Relaxed point defects in Ba2ScInO5 (Ima2)

Each is one defect in a periodic cell, named by the atoms that it adds and removes. Nearby atoms may have rearranged, and its site needn't be the most stable one. Unless it was free, the lattice is the bulk crystal's, which may come from another functional.

One O vacancy (Ba20In10O49Sc10), relaxed in r2SCAN:
89
Lattice="-8.3262 3.0128 8.8952 0 6.0257 17.7903 16.6525 6.0257 -11.8602" pbc="T T T"
O 14.356 5.732 -9.052
O 16.577 7.484 -7.458
O 12.489 6.808 -6.718
Ba 10.122 5.961 -5.922
O 8.22 4.505 -4.449
O 12.493 8.236 -3.782
O 10.541 5.777 -3.078
Ba 6.523 2.944 -2.978
Sc 8.326 6.026 -2.99
O 8.216 4.542 -1.494
O 8.467 7.549 -1.475
O 4.154 5.19 -0.798
O 2.203 2.754 -0.118
Ba 6.505 6.01 -0.007
In 12.448 8.931 0.043
Sc 8.029 9.014 -0.029
O 14.585 9.162 -0.038
In 4.145 3.332 0.156
O 8.426 7.573 1.444
O -0.042 1.488 1.499
O 12.455 8.263 2.128
O 4.158 3.851 2.171
O 6.095 6.321 2.844
Sc 8.304 6.025 2.935
O 2.224 6.276 2.884
Ba 1.784 2.994 2.958
Ba 6.504 8.982 3.032
Ba 10.117 9.092 2.988
In 4.17 5.689 3.122
O 0.103 4.535 4.434
O 8.409 7.509 4.433
O 8.209 10.562 4.434
O 4.165 5.237 5.158
O -2.225 3.259 5.773
O 6.088 8.792 5.83
O 10.555 9.279 5.788
Sc -0.003 3.01 5.906
Ba 1.797 6.098 5.928
Ba 6.522 6.097 5.937
Sc 8.319 9.034 5.924
Ba 10.119 11.972 5.922
Ba 14.842 11.971 5.851
In -4.163 2.659 6.052
In 4.148 9.428 6.129
O 0.09 4.493 7.392
O 8.256 10.504 7.389
O 4.141 9.898 8.144
O 10.568 11.757 8.739
Ba -6.541 3.08 8.819
O -2.233 5.76 8.79
O 2.229 6.289 8.777
Ba -1.813 3.066 8.922
Sc 0 6.011 8.87
Ba 1.81 8.974 8.901
Ba 6.491 9.054 8.906
Sc 8.32 12.042 8.874
In 4.163 5.667 9.039
In 12.447 12.439 9.038
O 0.115 4.542 10.352
O -0.125 7.507 10.364
O 8.282 10.552 10.385
O 8.461 13.551 10.366
O 6.098 8.805 11.743
Ba -1.83 5.896 11.845
Ba 1.78 6.112 11.844
O 2.205 8.79 11.752
Sc 8.337 9.055 11.838
Ba 6.506 12.092 11.801
In 4.148 9.44 11.969
O -0.13 7.549 13.317
O 8.416 13.579 13.324
O 4.163 9.818 14.028
O -6.119 5.77 14.708
O -2.237 5.755 14.713
O 6.1 12.314 14.732
Sc -0.014 6.021 14.774
Ba 1.794 8.977 14.804
In -4.177 6.371 14.952
In 4.164 11.678 14.962
O -0.115 7.513 16.29
O 0.099 10.554 16.299
O -4.169 6.817 16.997
O -2.222 9.291 17.704
Sc -0.007 9.049 17.763
Ba 1.801 12.105 17.786
O 0.105 10.52 19.27
O -4.162 8.275 19.984
Ba -1.808 9.168 20.739
O -6.1 9.309 23.612
